Relaxed structures: I4/mcm TiSb2(110) on Pm-3m NiAl(110)

5 cells of TiSb2(110) on 12 of NiAl(110), with [1-1-3] along [1-1-1]; the film is strained by +3.4% and −1.9% in the plane and −0.1% along its normal. The learned potential PET-MAD placed the film on the substrate, for up to three pairs of terminations. DFT then relaxed up to 6 Å on each side of the interface, with the rest of the substrate held and the rest of the film rigid, and the same atoms of each slab alone.

The interface (72 Al, 72 Ni, 60 Sb and 30 Ti atoms), relaxed in r2SCAN+rVV10:
234
Lattice="-5.7145 8.0815 0 -14.2862 -4.0408 0 0 0 38.4" pbc="T T F"
Al -15.715 0.003 6.912
Al -12.858 0.003 6.912
Al -10.001 0.003 6.912
Al -7.144 0.003 6.912
Al -4.286 0.004 6.912
Al -1.429 0.004 6.912
Al -18.573 4.044 6.912
Al -15.715 4.044 6.912
Al -12.858 4.044 6.912
Al -10.001 4.044 6.912
Al -7.144 4.044 6.912
Al -4.286 4.044 6.912
Ni -14.286 -2.018 7.05
Ni -11.429 -2.018 7.05
Ni -8.572 -2.018 7.05
Ni -17.143 2.023 7.05
Ni -14.286 2.023 7.05
Ni -11.429 2.023 7.05
Ni -8.572 2.023 7.05
Ni -5.714 2.023 7.05
Ni -2.857 2.023 7.05
Ni -11.429 6.063 7.05
Ni -8.572 6.063 7.05
Ni -5.714 6.063 7.05
Al -12.858 -2.02 8.973
Al -10.001 -2.02 8.973
Al -7.144 -2.02 8.973
Ni -14.287 0 9.027
Ni -11.43 0 9.027
Ni -8.573 0 9.027
Ni -5.715 0 9.027
Ni -2.858 0 9.027
Ni -0.001 0 9.027
Al -15.716 2.02 8.973
Al -12.858 2.02 8.973
Al -10.001 2.02 8.973
Al -7.144 2.02 8.973
Al -4.287 2.02 8.973
Al -1.429 2.02 8.973
Ni -17.144 4.04 9.027
Ni -14.287 4.04 9.027
Ni -11.43 4.04 9.027
Ni -8.573 4.04 9.027
Ni -5.715 4.04 9.027
Ni -2.858 4.04 9.027
Al -10.001 6.061 8.973
Al -7.144 6.061 8.973
Al -4.287 6.061 8.973
Ni -14.286 -2.021 10.996
Ni -11.429 -2.021 10.996
Ni -8.571 -2.021 10.996
Al -15.715 0 11.004
Al -12.858 0 11.004
Al -10.001 0 11.004
Al -7.144 0 11.004
Al -4.286 0 11.004
Al -1.429 0 11.004
Ni -17.143 2.02 10.996
Ni -14.286 2.02 10.996
Ni -11.429 2.02 10.996
Ni -8.571 2.02 10.996
Ni -5.714 2.02 10.996
Ni -2.857 2.02 10.996
Al -18.573 4.041 11.004
Al -15.715 4.041 11.004
Al -12.858 4.041 11.004
Al -10.001 4.041 11.004
Al -7.144 4.041 11.004
Al -4.286 4.041 11.004
Ni -11.429 6.061 10.996
Ni -8.572 6.061 10.996
Ni -5.714 6.061 10.996
Ni -14.282 -4.037 13.024
Al -15.713 -2.017 13.03
Al -12.86 -2.025 13.029
Al -10.018 -2.027 13.011
Ni -14.291 -0.005 13.021
Ni -11.439 0.009 13.011
Ni -8.576 0.002 13.005
Ni -5.71 -0.002 13.005
Ni -2.847 -0.009 13.013
Al -18.563 2.021 13.037
Al -15.724 2.02 13.036
Al -12.855 2.021 13.005
Al -10.01 2.023 13.007
Al -7.139 2.023 13.013
Al -4.267 2.027 13.012
Ni -14.299 4.039 13.018
Ni -11.432 4.033 13.011
Ni -8.569 4.048 13.008
Ni -5.702 4.044 13.016
Al -12.861 6.058 13.013
Al -9.991 6.058 13.008
Al -7.145 6.061 13.006
Ni -17.139 0.006 13.056
Ni -17.147 4.034 13.057
Ni -8.615 -2.03 15.012
Al -12.878 -0.016 15.04
Al -9.968 0 15.001
Al -7.143 -0.002 14.998
Al -4.317 0.001 15.001
Al -1.41 0.017 15.046
Ni -14.247 2.011 14.996
Ni -11.452 2.017 15.049
Ni -8.609 2.023 15.008
Ni -5.672 2.03 15.011
Al -12.873 4.047 15.025
Al -9.999 4.04 15.012
Al -7.131 4.034 15.021
Ni -11.392 6.058 15.011
Ni -8.55 6.065 15.048
Ni -5.755 6.072 15
Ni -14.285 -2.022 15.069
Ni -11.444 -2.04 15.055
Al -15.699 0.017 15.104
Ni -17.141 2.019 15.107
Ni -2.841 2.044 15.062
Al -18.584 4.02 15.106
Al -15.71 4.023 15.093
Al -4.292 4.059 15.09
Al -7.147 -1.864 16.857
Ni -2.926 -0.045 16.883
Ni -11.37 0.052 16.875
Al -7.139 1.859 16.85
Al -10.047 -2.068 17.036
Al -15.494 2.023 17.025
Al -4.244 2.075 17.041
Ni -11.44 4.048 16.97
Ni -8.556 4.03 16.974
Al -4.5 6.053 17.029
Al -12.858 -2.154 17.064
Al -15.71 -1.892 17.073
Ni -17.17 0.131 17.145
Al -12.839 2.044 17.129
Al -10.024 2.089 17.105
Ni -5.8 3.945 17.147
Al -9.976 5.989 17.097
Al -7.164 6.039 17.123
Ni -14.169 -0.042 17.231
Ni -8.685 -0.017 17.19
Ni -5.598 0.012 17.19
Ni -0.105 0.035 17.232
Ni -17.111 3.902 17.16
Ni -14.211 4.143 17.162
Sb -12.111 -0.426 19.106
Sb -2.132 0.38 19.105
Sb -17.132 1.999 19.12
Sb -7.425 3.226 19.107
Sb -12.555 4.834 19.108
Sb -7.132 -0.015 19.41
Ti -9.41 -1.679 19.737
Ti -4.527 -1.167 19.72
Ti -9.731 1.122 19.716
Ti -4.84 1.621 19.739
Ti -9.991 4.022 19.685
Ti -14.267 -2.042 19.762
Ti -14.613 0.767 19.779
Ti -14.928 3.578 19.76
Ti -5.037 4.448 19.754
Ti -5.358 7.266 19.785
Sb -11.691 -3.229 20.623
Sb -2.56 3.178 20.621
Sb -12.272 2.29 20.661
Sb -7.701 5.752 20.667
Sb -10.468 -0.297 22.109
Sb -3.786 0.247 22.109
Sb -8.892 2.627 22.121
Sb -5.948 2.859 22.134
Sb -14.021 5.171 22.135
Sb -11.079 5.401 22.123
Sb -13.467 -0.576 22.164
Sb -0.786 0.527 22.164
Sb -15.659 2.144 22.158
Sb -4.311 5.879 22.158
Sb -11.703 -3.255 23.565
Sb -12.272 2.404 23.598
Sb -2.551 3.2 23.565
Sb -7.697 5.623 23.6
Sb -7.127 -0.027 23.706
Ti -14.27 -2.047 24.501
Ti -9.413 -1.643 24.471
Ti -4.555 -1.239 24.501
Ti -14.556 0.782 24.471
Ti -9.698 1.186 24.501
Ti -4.842 1.59 24.471
Ti -14.841 3.61 24.501
Ti -9.985 4.014 24.471
Ti -5.127 4.418 24.501
Ti -5.413 7.247 24.471
Sb -11.985 -0.433 25.404
Sb -2.271 0.375 25.404
Sb -17.128 1.992 25.404
Sb -7.414 2.8 25.404
Sb -12.557 5.224 25.404
Sb -13.164 -3.405 26.845
Sb -15.378 -0.689 26.845
Sb -8.592 -0.172 26.845
Sb -5.664 0.119 26.845
Sb -13.735 2.252 26.845
Sb -10.807 2.543 26.845
Sb -4.02 3.06 26.845
Sb -15.95 4.968 26.845
Sb -9.163 5.485 26.845
Sb -6.235 5.776 26.845
Sb -11.988 -0.431 28.345
Sb -2.274 0.377 28.345
Sb -17.131 1.994 28.345
Sb -7.417 2.802 28.345
Sb -12.56 5.226 28.345
Ti -14.274 -2.052 29.163
Ti -9.418 -1.646 29.193
Ti -4.559 -1.243 29.163
Ti -14.561 0.778 29.193
Ti -9.702 1.181 29.163
Ti -4.847 1.587 29.193
Ti -14.845 3.605 29.163
Ti -9.99 4.011 29.193
Ti -5.131 4.414 29.163
Ti -5.418 7.244 29.193
Sb -11.7 -3.26 30.229
Sb -7.129 -0.027 30.229
Sb -12.272 2.397 30.229
Sb -2.557 3.206 30.229
Sb -7.7 5.63 30.229
Sb -13.521 -0.581 31.534
Sb -10.465 -0.29 31.539
Sb -3.806 0.227 31.534
Sb -0.751 0.518 31.539
Sb -15.608 2.134 31.539
Sb -8.949 2.651 31.534
Sb -5.894 2.942 31.539
Sb -14.092 5.076 31.534
Sb -11.037 5.367 31.539
Sb -4.377 5.884 31.534

The strained slab of I4/mcm TiSb2(110) alone (60 Sb and 30 Ti atoms), relaxed in r2SCAN+rVV10:
90
Lattice="-5.7145 8.0815 0 -14.2862 -4.0408 0 0 0 25.92" pbc="T T F"
Sb -11.984 -0.436 6.482
Sb -2.27 0.372 6.482
Sb -17.128 1.989 6.482
Sb -7.413 2.797 6.482
Sb -12.556 5.221 6.482
Ti -14.269 -2.05 7.585
Ti -4.555 -1.242 7.585
Ti -9.698 1.183 7.585
Ti -14.841 3.607 7.585
Ti -5.126 4.416 7.585
Sb -11.698 -3.263 7.707
Ti -9.412 -1.646 7.673
Sb -7.126 -0.031 7.707
Ti -14.555 0.778 7.673
Ti -4.84 1.587 7.673
Sb -12.269 2.394 7.707
Sb -2.555 3.202 7.707
Ti -9.983 4.011 7.673
Sb -7.698 5.627 7.707
Ti -5.412 7.244 7.673
Sb -13.43 -0.591 9.91
Sb -10.537 -0.275 9.909
Sb -3.715 0.217 9.91
Sb -0.823 0.533 9.909
Sb -15.68 2.15 9.909
Sb -8.858 2.641 9.91
Sb -5.966 2.958 9.909
Sb -14.001 5.066 9.91
Sb -11.109 5.382 9.909
Sb -4.287 5.874 9.91
Sb -11.698 -3.261 11.43
Sb -7.126 -0.029 11.43
Sb -12.269 2.396 11.43
Sb -2.555 3.204 11.43
Sb -7.698 5.629 11.43
Ti -9.412 -1.644 12.235
Ti -14.555 0.781 12.235
Ti -4.841 1.589 12.235
Ti -9.984 4.013 12.235
Ti -5.412 7.246 12.235
Ti -14.269 -2.048 12.265
Ti -4.554 -1.24 12.265
Ti -9.697 1.185 12.265
Ti -14.84 3.609 12.265
Ti -5.126 4.417 12.265
Sb -11.984 -0.434 13.168
Sb -2.27 0.374 13.168
Sb -17.127 1.99 13.168
Sb -7.413 2.799 13.168
Sb -12.556 5.223 13.168
Sb -13.162 -3.406 14.609
Sb -15.377 -0.691 14.61
Sb -8.591 -0.173 14.609
Sb -5.663 0.117 14.61
Sb -13.734 2.251 14.609
Sb -10.806 2.542 14.61
Sb -4.019 3.059 14.609
Sb -15.949 4.966 14.61
Sb -9.162 5.484 14.609
Sb -6.234 5.775 14.61
Sb -11.987 -0.432 16.109
Sb -2.273 0.376 16.109
Sb -17.13 1.993 16.109
Sb -7.416 2.801 16.109
Sb -12.559 5.225 16.109
Ti -14.273 -2.053 16.927
Ti -4.558 -1.244 16.927
Ti -9.701 1.18 16.927
Ti -14.844 3.604 16.927
Ti -5.13 4.413 16.927
Ti -9.417 -1.647 16.957
Ti -14.56 0.777 16.957
Ti -4.846 1.585 16.957
Ti -9.989 4.01 16.957
Ti -5.417 7.242 16.957
Sb -11.699 -3.261 17.994
Sb -7.128 -0.028 17.994
Sb -12.271 2.396 17.994
Sb -2.556 3.204 17.994
Sb -7.699 5.629 17.994
Sb -13.52 -0.582 19.298
Sb -10.464 -0.291 19.303
Sb -3.805 0.226 19.298
Sb -0.75 0.517 19.303
Sb -15.607 2.133 19.303
Sb -8.948 2.65 19.298
Sb -5.893 2.941 19.303
Sb -14.091 5.075 19.298
Sb -11.036 5.366 19.303
Sb -4.376 5.883 19.298

The interface (72 Al, 72 Ni, 60 Sb and 30 Ti atoms), relaxed in r2SCAN+rVV10:
234
Lattice="-5.7145 8.0815 0 -14.2862 -4.0408 0 0 0 38.4" pbc="T T F"
Al -15.715 0.003 6.655
Al -12.858 0.003 6.655
Al -10.001 0.003 6.655
Al -7.144 0.003 6.655
Al -4.286 0.004 6.655
Al -1.429 0.004 6.655
Al -18.573 4.044 6.655
Al -15.715 4.044 6.655
Al -12.858 4.044 6.655
Al -10.001 4.044 6.655
Al -7.144 4.044 6.655
Al -4.286 4.044 6.655
Ni -14.286 -2.018 6.793
Ni -11.429 -2.018 6.793
Ni -8.572 -2.018 6.793
Ni -17.143 2.023 6.793
Ni -14.286 2.023 6.793
Ni -11.429 2.023 6.793
Ni -8.572 2.023 6.793
Ni -5.714 2.023 6.793
Ni -2.857 2.023 6.793
Ni -11.429 6.063 6.793
Ni -8.572 6.063 6.793
Ni -5.714 6.063 6.793
Al -12.858 -2.02 8.715
Al -10.001 -2.02 8.715
Al -7.144 -2.02 8.715
Al -15.716 2.02 8.715
Al -12.858 2.02 8.715
Al -10.001 2.02 8.715
Al -7.144 2.02 8.715
Al -4.287 2.02 8.715
Al -1.429 2.02 8.715
Al -10.001 6.061 8.715
Al -7.144 6.061 8.715
Al -4.287 6.061 8.715
Ni -14.287 0 8.769
Ni -11.43 0 8.769
Ni -8.573 0 8.769
Ni -5.715 0 8.769
Ni -2.858 0 8.769
Ni -0.001 0 8.769
Ni -17.144 4.04 8.769
Ni -14.287 4.04 8.769
Ni -11.43 4.04 8.769
Ni -8.573 4.04 8.769
Ni -5.715 4.04 8.769
Ni -2.858 4.04 8.769
Ni -14.286 -2.021 10.738
Ni -11.429 -2.021 10.738
Ni -8.571 -2.021 10.738
Al -15.715 0 10.747
Al -12.858 0 10.747
Al -10.001 0 10.747
Al -7.144 0 10.747
Al -4.286 0 10.747
Al -1.429 0 10.747
Ni -17.143 2.02 10.738
Ni -14.286 2.02 10.738
Ni -11.429 2.02 10.738
Ni -8.571 2.02 10.738
Ni -5.714 2.02 10.738
Ni -2.857 2.02 10.738
Al -18.573 4.041 10.747
Al -15.715 4.041 10.747
Al -12.858 4.041 10.747
Al -10.001 4.041 10.747
Al -7.144 4.041 10.747
Al -4.286 4.041 10.747
Ni -11.429 6.061 10.738
Ni -8.572 6.061 10.738
Ni -5.714 6.061 10.738
Ni -5.719 0.005 12.746
Ni -5.704 4.033 12.746
Ni -14.275 -4.032 12.77
Al -12.851 -2.01 12.776
Al -9.983 -2.02 12.768
Ni -14.296 -0.003 12.776
Ni -11.414 0.001 12.78
Ni -8.562 0.01 12.754
Ni -2.853 -0.021 12.761
Al -18.565 2.031 12.761
Al -15.725 2.02 12.764
Al -12.859 2.009 12.776
Al -9.995 2.024 12.761
Al -7.139 2.027 12.752
Al -4.284 2.011 12.751
Al -1.43 2.015 12.76
Ni -14.285 4.017 12.753
Ni -11.436 4.032 12.767
Ni -2.865 4.029 12.753
Ni -17.14 4.065 12.753
Ni -8.569 4.058 12.762
Al -12.861 6.05 12.764
Al -10.014 6.056 12.762
Al -7.124 6.064 12.762
Al -4.289 -0.017 14.741
Al -7.123 4.052 14.744
Ni -14.315 -1.981 14.797
Ni -11.372 -1.986 14.818
Ni -8.541 -2.035 14.812
Al -15.77 0.002 14.775
Al -12.855 0 14.773
Al -9.939 -0.003 14.779
Al -7.145 -0.007 14.756
Al -1.41 0.004 14.767
Ni -17.16 2.036 14.794
Ni -14.335 1.984 14.812
Ni -11.393 1.981 14.801
Ni -8.538 1.998 14.784
Ni -5.708 2.018 14.766
Ni -2.878 2.038 14.783
Al -15.71 4.041 14.766
Al -12.861 3.993 14.783
Al -10.003 4.033 14.761
Al -4.269 4.044 14.76
Al -18.561 4.088 14.785
Ni -11.477 6.046 14.808
Ni -8.566 6.059 14.769
Ni -5.654 6.07 14.801
Ni -14.379 -0.013 16.718
Ni -11.337 0.013 16.73
Ni -5.738 -0.019 16.672
Ni -2.861 -0.001 16.672
Ni -8.547 4.037 16.669
Ni -5.666 4.052 16.683
Al -10.013 6.051 16.732
Al -7.115 6.063 16.723
Ni -14.262 -3.973 16.778
Al -9.931 -2.028 16.802
Al -12.847 -1.925 16.759
Al -12.86 1.927 16.76
Al -4.309 1.909 16.792
Al -15.77 2.031 16.799
Al -1.468 1.97 16.785
Al -9.944 2.062 16.78
Al -7.106 2.127 16.798
Ni -14.283 3.971 16.756
Ni -11.428 3.968 16.757
Ni -17.132 4.1 16.755
Ni -8.441 0.031 16.901
Al -18.562 2.097 16.859
Ni -2.96 4.004 16.922
Al -12.846 5.974 16.887
Sb -9.937 0.097 18.947
Sb -15.73 -0.085 18.959
Sb -6.605 0.308 18.977
Sb -4.711 3.705 18.979
Sb -14.064 -3.112 19.189
Sb -11.148 -3.025 19.224
Sb -14.395 2.992 19.226
Sb -11.477 3.178 19.185
Sb -9.902 5.987 19.368
Sb -7.043 6.163 19.36
Sb -3.084 0.821 20.349
Sb -8.167 3.204 20.348
Sb -13.36 5.701 20.528
Sb -17.878 2.404 20.566
Sb -12.775 0.013 20.669
Ti -5.621 2.025 21.349
Ti -15.054 -1.588 21.427
Ti -10.488 1.616 21.434
Ti -10.24 -1.236 21.467
Ti -5.374 -0.759 21.487
Ti -15.304 1.254 21.468
Ti -5.869 4.816 21.475
Ti -15.623 4.046 21.553
Ti -10.765 4.474 21.566
Ti -6.199 7.674 21.563
Sb -7.941 0.445 22.267
Sb -3.308 3.609 22.273
Sb -12.49 -2.845 22.365
Sb -13.044 2.867 22.368
Sb -8.478 6.07 22.376
Sb -9.082 -2.523 23.836
Sb -14.227 -0.129 23.824
Sb -11.303 0.145 23.822
Sb -4.524 0.725 23.793
Sb -1.609 0.987 23.811
Sb -16.449 2.543 23.84
Sb -9.636 3.077 23.812
Sb -6.72 3.335 23.792
Sb -11.883 5.827 23.848
Sb -5.077 6.31 23.848
Sb -12.481 -2.82 25.254
Sb -7.91 0.412 25.254
Sb -13.053 2.837 25.254
Sb -3.338 3.645 25.254
Sb -8.481 6.069 25.254
Ti -15.051 -1.607 26.186
Ti -10.194 -1.203 26.156
Ti -5.336 -0.799 26.186
Ti -15.337 1.221 26.156
Ti -10.479 1.625 26.186
Ti -5.623 2.03 26.156
Ti -15.622 4.05 26.186
Ti -10.766 4.454 26.156
Ti -5.908 4.858 26.186
Ti -6.194 7.687 26.156
Sb -12.768 0.007 27.099
Sb -3.053 0.815 27.099
Sb -17.911 2.431 27.099
Sb -8.196 3.239 27.099
Sb -13.339 5.664 27.099
Sb -13.933 -2.953 28.495
Sb -11.032 -2.682 28.492
Sb -16.175 -0.258 28.492
Sb -9.362 0.28 28.495
Sb -6.461 0.551 28.492
Sb -14.505 2.704 28.495
Sb -11.604 2.975 28.492
Sb -4.79 3.512 28.495
Sb -9.933 5.936 28.495
Sb -7.032 6.208 28.492
Sb -12.771 0.003 30.369
Sb -3.056 0.811 30.369
Sb -17.914 2.428 30.369
Sb -8.199 3.236 30.369
Sb -13.342 5.66 30.369
Ti -15.057 -1.614 30.744
Ti -5.343 -0.806 30.744
Ti -10.486 1.618 30.744
Ti -15.629 4.043 30.744
Ti -5.914 4.851 30.744
Ti -10.199 -1.211 30.77
Ti -15.342 1.214 30.77
Ti -5.627 2.022 30.77
Ti -10.77 4.446 30.77
Ti -6.199 7.679 30.77
Sb -12.487 -2.834 31.808
Sb -7.916 0.399 31.808
Sb -13.059 2.823 31.808
Sb -3.344 3.631 31.808
Sb -8.487 6.056 31.808

The strained slab of I4/mcm TiSb2(110) alone (60 Sb and 30 Ti atoms), relaxed in r2SCAN+rVV10:
90
Lattice="-5.7145 8.0815 0 -14.2862 -4.0408 0 0 0 25.92" pbc="T T F"
Sb -13.996 -2.947 6.598
Sb -10.898 -2.653 6.599
Sb -16.045 -0.246 6.6
Sb -9.42 0.265 6.599
Sb -6.328 0.571 6.599
Sb -14.566 2.692 6.599
Sb -11.471 3.006 6.6
Sb -4.855 3.494 6.599
Sb -9.994 5.919 6.598
Sb -6.897 6.227 6.598
Sb -12.723 -0.056 7.953
Sb -3.003 0.749 7.95
Sb -17.861 2.368 7.952
Sb -8.15 3.186 7.952
Sb -13.29 5.598 7.952
Ti -15.024 -1.624 8.984
Ti -10.146 -1.216 9.01
Ti -5.309 -0.817 8.98
Ti -15.289 1.207 9.008
Ti -10.452 1.61 8.979
Ti -5.575 2.014 9.009
Ti -15.596 4.034 8.979
Ti -10.717 4.44 9.012
Ti -5.881 4.841 8.979
Ti -6.144 7.672 9.007
Sb -12.442 -2.826 9.77
Sb -7.871 0.407 9.77
Sb -13.013 2.829 9.77
Sb -3.299 3.636 9.77
Sb -8.441 6.063 9.771
Sb -9.045 -2.558 11.327
Sb -14.188 -0.133 11.327
Sb -11.269 0.142 11.326
Sb -4.473 0.674 11.326
Sb -1.554 0.947 11.327
Sb -16.412 2.565 11.326
Sb -9.615 3.098 11.327
Sb -6.697 3.373 11.327
Sb -11.841 5.798 11.327
Sb -5.045 6.332 11.326
Sb -12.445 -2.824 12.746
Sb -7.873 0.409 12.746
Sb -13.016 2.834 12.746
Sb -3.302 3.642 12.746
Sb -8.445 6.066 12.746
Ti -10.158 -1.206 13.648
Ti -15.301 1.218 13.648
Ti -5.587 2.026 13.648
Ti -10.73 4.451 13.648
Ti -6.158 7.683 13.648
Ti -15.015 -1.611 13.678
Ti -5.3 -0.802 13.678
Ti -10.443 1.622 13.678
Ti -15.586 4.047 13.678
Ti -5.872 4.855 13.678
Sb -12.731 0.003 14.591
Sb -3.017 0.811 14.591
Sb -17.874 2.428 14.591
Sb -8.16 3.236 14.591
Sb -13.303 5.66 14.591
Sb -13.897 -2.956 15.987
Sb -10.996 -2.685 15.984
Sb -16.139 -0.261 15.984
Sb -9.326 0.276 15.987
Sb -6.425 0.547 15.984
Sb -14.469 2.701 15.987
Sb -11.568 2.972 15.984
Sb -4.754 3.509 15.987
Sb -9.897 5.933 15.987
Sb -6.996 6.204 15.984
Sb -12.734 0 17.861
Sb -3.02 0.808 17.861
Sb -17.877 2.424 17.861
Sb -8.163 3.233 17.861
Sb -13.306 5.657 17.861
Ti -15.021 -1.617 18.237
Ti -5.306 -0.809 18.237
Ti -10.45 1.615 18.237
Ti -15.593 4.04 18.237
Ti -5.878 4.848 18.237
Ti -10.163 -1.214 18.262
Ti -15.306 1.21 18.262
Ti -5.591 2.018 18.262
Ti -10.734 4.443 18.262
Ti -6.163 7.676 18.262
Sb -12.451 -2.837 19.301
Sb -7.88 0.396 19.301
Sb -13.023 2.82 19.301
Sb -3.308 3.628 19.301
Sb -8.451 6.053 19.301
